Relaxed structures from a DFT study of atomic F adsorbed on α-quartz SiO2(0001) with 9.7 geminal silanols per nm²

They can include metastable forms and reference structures, such as a clean host or a free molecule. Learned potentials proposed many of the starting structures, and made any amorphous part.

A slab (FH28O84Si35, net moment 1 μB), relaxed in r2SCAN+rVV10 with the first 56 atoms held:
148
Lattice="12.8783 0 0 -6.4392 11.153 0 0 0 26" pbc="T T F"
O 4.898 0.035 5
H 0.004 0.703 5.009
O 0.299 1.628 5
H 8.283 2.296 5.009
O 8.578 3.221 5
H 3.683 3.89 5.009
O 3.978 4.815 5
H -0.916 5.483 5.009
O -0.621 6.408 5
H 7.363 7.076 5.009
O 7.658 8.001 5
H 2.764 8.669 5.009
O 3.058 9.595 5
H -1.836 10.263 5.009
H 6.634 0.006 5.192
H 2.035 1.599 5.192
H 10.314 3.192 5.192
H 5.714 4.786 5.192
H 1.115 6.379 5.192
H -3.485 7.972 5.192
H 4.794 9.565 5.192
O 7.541 0.274 5.441
O 2.942 1.867 5.441
O -1.658 3.46 5.441
O 6.621 5.053 5.441
O 2.022 6.647 5.441
O -2.578 8.24 5.441
O 5.701 9.833 5.441
Si 4.106 0.968 6.098
Si -0.493 2.562 6.098
Si 7.786 4.155 6.098
Si 3.187 5.748 6.098
Si -1.413 7.341 6.098
Si 6.866 8.935 6.098
Si 2.267 10.528 6.098
O 9.677 0.513 6.697
O 5.077 2.107 6.697
O 0.478 3.7 6.697
O 8.757 5.293 6.697
O 4.157 6.887 6.697
O -0.442 8.48 6.697
O -5.042 10.073 6.697
O -0.869 1.538 7.291
O 7.41 3.131 7.291
O 2.81 4.724 7.291
O -1.789 6.317 7.291
O 6.49 7.911 7.291
O 1.891 9.504 7.291
O -2.709 11.097 7.291
Si 10.744 0.739 7.89
Si 6.144 2.333 7.89
Si 1.545 3.926 7.89
Si -3.054 5.519 7.89
Si 5.224 7.113 7.89
Si 0.625 8.706 7.89
Si -3.974 10.299 7.89
O 6.61 0.914 8.496
O 2.027 2.517 8.51
O 10.298 4.099 8.486
O 5.695 5.692 8.477
O 1.088 7.288 8.493
O -3.511 8.877 8.478
O 4.793 10.467 8.459
O 10.069 1.568 9.098
O 5.47 3.169 9.095
O 0.868 4.769 9.095
O 9.145 6.362 9.095
O 4.525 7.938 9.085
O -0.049 9.542 9.099
O -4.646 11.14 9.092
Si 1.762 1.472 9.717
Si 10.032 3.065 9.699
Si 5.437 4.663 9.694
Si 0.851 6.258 9.715
Si -3.74 7.858 9.71
Si 4.49 9.439 9.664
Si -0.1 11.033 9.709
O 3.032 9.683 10.305
O 4.888 0.076 10.391
O 0.301 1.673 10.38
O 8.578 3.27 10.371
O 3.995 4.857 10.39
O -0.562 6.465 10.465
O 7.723 8.092 10.454
O 7.472 0.117 10.841
O -1.702 3.299 10.816
O 6.592 4.921 10.793
O 2.018 6.504 10.806
O -2.545 8.1 10.761
O 5.613 9.645 10.8
O 2.893 1.691 10.855
Si 4.194 1.011 11.514
Si -0.406 2.618 11.485
Si 7.882 4.235 11.464
Si 3.293 5.807 11.493
Si -1.305 7.432 11.528
Si 6.928 9.035 11.5
Si 2.363 10.602 11.454
O -5.084 10.364 11.931
O 9.865 0.552 11.954
O 5.27 2.121 11.991
O 0.664 3.717 11.983
O 8.967 5.32 11.956
O 4.361 6.895 12.005
O -0.275 8.54 12.094
O 3.815 0.189 12.85
O -0.853 1.795 12.802
O 7.417 3.436 12.787
O 2.822 4.978 12.8
O -1.813 6.624 12.835
O 6.488 8.202 12.811
O 1.987 9.72 12.753
Si 10.761 0.894 13.267
Si 6.189 2.501 13.273
Si 1.566 4.08 13.279
Si -3.051 5.686 13.281
Si 5.262 7.271 13.299
Si 0.742 8.859 13.315
O -3.769 9.028 13.255
H -4.036 8.221 13.761
Si -3.552 10.515 13.862
O 6.978 1.284 13.986
O 2.3 2.833 14.006
O -2.312 4.445 14.008
O 6.023 6.022 14
O 1.442 7.574 14
O 5.04 10.786 13.97
H -5.703 11.115 14.131
H 6.633 0.39 14.189
H 8.877 1.62 14.248
H 10.172 3.563 14.169
H 5.614 5.154 14.188
H 1.02 6.705 14.163
H 4.624 9.927 14.175
O 9.835 1.807 14.258
H 1.865 1.998 14.257
H 4.307 3.197 14.282
O 5.261 3.387 14.29
H -0.319 4.796 14.268
O 0.637 4.985 14.276
H 7.907 6.3 14.278
O 8.849 6.564 14.261
H 3.377 7.919 14.317
O 4.327 8.135 14.322
O 0.012 9.842 14.395
O 1.62 0.173 14.472
H -0.867 9.663 14.753
F -2.608 10.307 15.141

A slab (FH28O84Si35, net moment 1 μB), relaxed in r2SCAN+rVV10 with the first 56 atoms held:
148
Lattice="12.8783 0 0 -6.4392 11.153 0 0 0 26" pbc="T T F"
O 4.898 0.035 5
H 0.004 0.703 5.009
O 0.299 1.628 5
H 8.283 2.296 5.009
O 8.578 3.221 5
H 3.683 3.89 5.009
O 3.978 4.815 5
H -0.916 5.483 5.009
O -0.621 6.408 5
H 7.363 7.076 5.009
O 7.658 8.001 5
H 2.764 8.669 5.009
O 3.058 9.595 5
H -1.836 10.263 5.009
H 6.634 0.006 5.192
H 2.035 1.599 5.192
H 10.314 3.192 5.192
H 5.714 4.786 5.192
H 1.115 6.379 5.192
H -3.485 7.972 5.192
H 4.794 9.565 5.192
O 7.541 0.274 5.441
O 2.942 1.867 5.441
O -1.658 3.46 5.441
O 6.621 5.053 5.441
O 2.022 6.647 5.441
O -2.578 8.24 5.441
O 5.701 9.833 5.441
Si 4.106 0.968 6.098
Si -0.493 2.562 6.098
Si 7.786 4.155 6.098
Si 3.187 5.748 6.098
Si -1.413 7.341 6.098
Si 6.866 8.935 6.098
Si 2.267 10.528 6.098
O 9.677 0.513 6.697
O 5.077 2.107 6.697
O 0.478 3.7 6.697
O 8.757 5.293 6.697
O 4.157 6.887 6.697
O -0.442 8.48 6.697
O -5.042 10.073 6.697
O -0.869 1.538 7.291
O 7.41 3.131 7.291
O 2.81 4.724 7.291
O -1.789 6.317 7.291
O 6.49 7.911 7.291
O 1.891 9.504 7.291
O -2.709 11.097 7.291
Si 10.744 0.739 7.89
Si 6.144 2.333 7.89
Si 1.545 3.926 7.89
Si -3.054 5.519 7.89
Si 5.224 7.113 7.89
Si 0.625 8.706 7.89
Si -3.974 10.299 7.89
O 6.613 0.916 8.498
O 2.017 2.506 8.479
O 10.295 4.094 8.473
O 5.722 5.695 8.471
O 1.104 7.293 8.503
O -3.502 8.881 8.487
O 4.776 10.468 8.476
O 10.07 1.568 9.1
O 5.466 3.167 9.092
O 0.867 4.761 9.096
O 9.137 6.348 9.091
O 4.556 7.942 9.104
O -0.052 9.546 9.093
O -4.666 11.145 9.093
Si 1.783 1.487 9.709
Si 10.017 3.068 9.688
Si 5.418 4.665 9.678
Si 0.823 6.252 9.711
Si -3.789 7.843 9.691
Si 4.513 9.441 9.694
Si -0.079 11.034 9.713
O 8.557 3.277 10.348
O 3.951 4.893 10.295
O -0.647 6.464 10.35
O 7.631 8.053 10.348
O 4.936 0.076 10.437
O 3.064 9.638 10.375
O 0.37 1.774 10.455
O 7.515 0.114 10.822
O 2.967 1.708 10.77
O -1.724 3.317 10.806
O 6.534 4.879 10.832
O -2.659 8.069 10.823
O 5.655 9.7 10.808
O 1.944 6.465 10.858
Si 4.192 1.008 11.532
Si -0.43 2.682 11.524
Si 7.845 4.199 11.469
Si 3.237 5.727 11.483
Si -1.356 7.386 11.472
Si 6.938 8.989 11.471
Si 2.358 10.568 11.492
O 9.855 0.51 12.015
O 0.593 3.9 11.993
O 8.905 5.306 11.972
O -0.294 8.489 11.973
O -4.857 10.059 11.999
O 5.218 2.119 12.098
O 4.294 6.806 12.057
O 2.841 4.757 12.697
O 3.721 0.151 12.817
O -0.93 1.875 12.822
O 7.439 3.348 12.782
O -1.792 6.524 12.773
O 6.47 8.14 12.758
O 1.901 9.711 12.787
Si 10.758 0.896 13.303
O 1.808 2.257 13.344
Si 6.195 2.474 13.335
Si -3.048 5.633 13.258
Si 5.249 7.227 13.293
Si 0.628 8.832 13.257
Si -3.905 10.31 13.291
Si 1.711 3.873 13.467
O -3.051 9.04 13.834
O -2.308 4.346 13.93
O 0.329 4.756 13.948
O 6.923 1.214 14.043
H -0.619 4.445 14.005
O 6.045 6.027 14.03
O 1.316 7.537 13.957
O 5.098 10.809 13.992
H 1.923 1.707 14.129
H 10.139 3.491 14.149
H 0.815 6.721 14.094
H 6.517 0.336 14.197
H 5.679 5.142 14.234
H -3.483 8.227 14.163
H 4.696 9.937 14.174
H 8.865 1.541 14.328
O 9.815 1.758 14.327
H 7.97 6.338 14.296
O 8.934 6.487 14.318
H 3.402 7.947 14.326
O 4.349 8.156 14.299
H -1.227 9.535 14.253
O -0.273 9.74 14.274
O 5.395 3.436 14.391
H -5.768 10.939 14.36
O -4.804 10.945 14.488
H 4.452 3.323 14.569
F 2.413 4.01 14.949

A slab (FH28O84Si35, net moment 1 μB), relaxed in r2SCAN+rVV10 with the first 56 atoms held:
148
Lattice="12.8783 0 0 -6.4392 11.153 0 0 0 26" pbc="T T F"
O 4.898 0.035 5
H 0.004 0.703 5.009
O 0.299 1.628 5
H 8.283 2.296 5.009
O 8.578 3.221 5
H 3.683 3.89 5.009
O 3.978 4.815 5
H -0.916 5.483 5.009
O -0.621 6.408 5
H 7.363 7.076 5.009
O 7.658 8.001 5
H 2.764 8.669 5.009
O 3.058 9.595 5
H -1.836 10.263 5.009
H 6.634 0.006 5.192
H 2.035 1.599 5.192
H 10.314 3.192 5.192
H 5.714 4.786 5.192
H 1.115 6.379 5.192
H -3.485 7.972 5.192
H 4.794 9.565 5.192
O 7.541 0.274 5.441
O 2.942 1.867 5.441
O -1.658 3.46 5.441
O 6.621 5.053 5.441
O 2.022 6.647 5.441
O -2.578 8.24 5.441
O 5.701 9.833 5.441
Si 4.106 0.968 6.098
Si -0.493 2.562 6.098
Si 7.786 4.155 6.098
Si 3.187 5.748 6.098
Si -1.413 7.341 6.098
Si 6.866 8.935 6.098
Si 2.267 10.528 6.098
O 9.677 0.513 6.697
O 5.077 2.107 6.697
O 0.478 3.7 6.697
O 8.757 5.293 6.697
O 4.157 6.887 6.697
O -0.442 8.48 6.697
O -5.042 10.073 6.697
O -0.869 1.538 7.291
O 7.41 3.131 7.291
O 2.81 4.724 7.291
O -1.789 6.317 7.291
O 6.49 7.911 7.291
O 1.891 9.504 7.291
O -2.709 11.097 7.291
Si 10.744 0.739 7.89
Si 6.144 2.333 7.89
Si 1.545 3.926 7.89
Si -3.054 5.519 7.89
Si 5.224 7.113 7.89
Si 0.625 8.706 7.89
Si -3.974 10.299 7.89
O 6.622 0.919 8.496
O 2.017 2.506 8.485
O 10.294 4.098 8.482
O 5.697 5.696 8.49
O 1.104 7.29 8.49
O -3.492 8.874 8.465
O 4.774 10.473 8.492
O 10.065 1.572 9.096
O 5.462 3.176 9.093
O 0.868 4.765 9.096
O 9.132 6.346 9.088
O 4.546 7.948 9.097
O -0.053 9.545 9.092
O -4.651 11.129 9.097
Si 1.745 1.472 9.697
Si 10.024 3.067 9.695
Si 5.433 4.668 9.709
Si 0.834 6.258 9.704
Si -3.795 7.846 9.672
Si 4.5 9.44 9.705
Si -0.089 11.035 9.705
O 7.622 8.074 10.311
O 4.893 0.091 10.371
O 0.288 1.678 10.362
O 8.574 3.266 10.377
O 3.997 4.9 10.41
O -0.623 6.481 10.371
O 3.045 9.641 10.377
O 7.488 0.108 10.834
O 2.883 1.708 10.821
O -1.71 3.311 10.809
O 6.584 4.898 10.821
O 1.971 6.489 10.83
O -2.675 8.07 10.812
O 5.632 9.678 10.836
Si 4.183 1.026 11.483
Si -0.416 2.621 11.472
Si 7.872 4.205 11.492
Si 3.267 5.823 11.523
Si -1.361 7.416 11.463
Si 6.947 8.989 11.462
Si 2.338 10.562 11.503
O -0.342 8.571 11.946
O 9.85 0.482 12.041
O 5.249 2.124 11.989
O 0.658 3.712 11.975
O 8.95 5.29 12
O -4.853 10.077 11.965
O 4.297 6.931 12.077
O 3.738 0.19 12.793
O -0.867 1.798 12.783
O 7.417 3.368 12.799
O 2.807 4.959 12.811
O -1.775 6.583 12.788
O 6.548 8.114 12.755
O 1.865 9.703 12.793
Si 0.585 8.844 13.247
Si 10.791 0.874 13.304
Si 6.165 2.466 13.283
Si 1.559 4.049 13.28
Si -3.012 5.662 13.284
Si 5.286 7.272 13.321
Si -3.954 10.434 13.269
O 1.235 7.387 13.684
O 6.904 1.202 13.977
O 2.283 2.798 14
O -2.25 4.417 13.987
O 6.004 5.99 14.002
O -3.211 9.183 13.98
O 5.137 10.813 14.02
H 0.833 6.569 14.094
H 6.472 0.371 14.236
H 1.879 1.923 14.177
H 10.221 3.549 14.186
H 5.583 5.13 14.192
H -3.625 8.32 14.18
H 4.791 9.909 14.208
O 1.554 0.174 14.273
H 8.927 1.582 14.324
O 9.877 1.786 14.311
H 4.293 3.163 14.299
O 5.247 3.353 14.304
H -0.341 4.716 14.283
O 0.61 4.941 14.286
H 7.99 6.344 14.3
O 8.943 6.545 14.303
H -1.261 9.466 14.32
O -0.301 9.639 14.348
H -5.842 11.133 14.266
O 4.528 8.255 14.366
H 3.607 8.11 14.685
F 2.099 8.202 15.292

A slab (FH28O84Si35, net moment 1 μB), relaxed in r2SCAN+rVV10 with the first 56 atoms held:
148
Lattice="12.8783 0 0 -6.4392 11.153 0 0 0 26" pbc="T T F"
O 4.898 0.035 5
H 0.004 0.703 5.009
O 0.299 1.628 5
H 8.283 2.296 5.009
O 8.578 3.221 5
H 3.683 3.89 5.009
O 3.978 4.815 5
H -0.916 5.483 5.009
O -0.621 6.408 5
H 7.363 7.076 5.009
O 7.658 8.001 5
H 2.764 8.669 5.009
O 3.058 9.595 5
H -1.836 10.263 5.009
H 6.634 0.006 5.192
H 2.035 1.599 5.192
H 10.314 3.192 5.192
H 5.714 4.786 5.192
H 1.115 6.379 5.192
H -3.485 7.972 5.192
H 4.794 9.565 5.192
O 7.541 0.274 5.441
O 2.942 1.867 5.441
O -1.658 3.46 5.441
O 6.621 5.053 5.441
O 2.022 6.647 5.441
O -2.578 8.24 5.441
O 5.701 9.833 5.441
Si 4.106 0.968 6.098
Si -0.493 2.562 6.098
Si 7.786 4.155 6.098
Si 3.187 5.748 6.098
Si -1.413 7.341 6.098
Si 6.866 8.935 6.098
Si 2.267 10.528 6.098
O 9.677 0.513 6.697
O 5.077 2.107 6.697
O 0.478 3.7 6.697
O 8.757 5.293 6.697
O 4.157 6.887 6.697
O -0.442 8.48 6.697
O -5.042 10.073 6.697
O -0.869 1.538 7.291
O 7.41 3.131 7.291
O 2.81 4.724 7.291
O -1.789 6.317 7.291
O 6.49 7.911 7.291
O 1.891 9.504 7.291
O -2.709 11.097 7.291
Si 10.744 0.739 7.89
Si 6.144 2.333 7.89
Si 1.545 3.926 7.89
Si -3.054 5.519 7.89
Si 5.224 7.113 7.89
Si 0.625 8.706 7.89
Si -3.974 10.299 7.89
O 6.61 0.913 8.486
O 2.029 2.511 8.489
O 10.31 4.093 8.458
O 5.681 5.691 8.496
O 1.111 7.298 8.507
O -3.505 8.875 8.479
O 4.784 10.475 8.485
O 10.043 1.565 9.083
O 5.469 3.166 9.1
O 0.864 4.765 9.089
O 9.146 6.349 9.098
O 4.55 7.949 9.098
O -0.068 9.548 9.088
O -4.636 11.139 9.102
Si 1.758 1.481 9.705
Si 9.997 3.066 9.662
Si 5.416 4.657 9.709
Si 0.828 6.253 9.707
Si -3.774 7.847 9.697
Si 4.512 9.444 9.699
Si -0.102 11.039 9.704
O 8.535 3.305 10.293
O 4.901 0.122 10.408
O 0.29 1.691 10.35
O 3.961 4.838 10.392
O -0.63 6.462 10.367
O 7.653 8.06 10.371
O 3.058 9.65 10.371
O 7.488 0.115 10.815
O 2.884 1.73 10.841
O -1.763 3.285 10.804
O 6.549 4.905 10.838
O -2.629 8.085 10.811
O 5.653 9.683 10.818
O 1.958 6.454 10.851
Si -0.459 2.606 11.449
Si 4.181 1.048 11.527
Si 7.868 4.214 11.451
Si 3.245 5.748 11.518
Si -1.335 7.403 11.479
Si 6.948 8.997 11.489
Si 2.347 10.589 11.48
O 0.571 3.762 11.924
O 9.844 0.538 11.986
O 8.948 5.296 11.964
O -0.255 8.489 11.98
O -4.862 10.085 12.006
O 5.226 2.151 12.074
O 4.307 6.816 12.075
O 7.477 3.33 12.739
O 3.702 0.219 12.822
O -0.869 1.777 12.765
O 2.75 4.868 12.802
O -1.775 6.556 12.783
O 6.482 8.142 12.776
O 1.905 9.749 12.788
Si 1.394 4.131 13.25
Si 10.77 0.875 13.277
Si 6.239 2.463 13.309
Si -3.025 5.646 13.263
Si 5.266 7.229 13.319
Si 0.648 8.86 13.275
Si -3.93 10.385 13.309
O -3.074 9.117 13.862
O 6.956 1.172 13.966
O -2.259 4.397 13.962
O 6.05 6.013 14.037
O 1.394 7.61 13.993
O 5.063 10.77 13.97
H 6.524 0.316 14.166
O 1.678 2.826 14.213
H 10.214 3.529 14.17
H -3.501 8.294 14.167
H -1.244 9.551 14.243
H 4.659 9.906 14.182
H 8.915 1.577 14.309
O 9.867 1.782 14.296
H -0.454 4.79 14.3
O 0.502 5.03 14.278
H 5.69 5.126 14.253
H 7.979 6.346 14.287
O 8.939 6.518 14.294
H 0.924 6.805 14.269
H 3.395 7.95 14.315
O 4.349 8.136 14.326
O -0.286 9.742 14.28
H -5.799 11.069 14.336
O 5.496 3.417 14.399
O -4.838 11.061 14.457
H 4.818 2.996 14.965
H 2.824 2.257 15.174
F 3.621 2.066 15.668
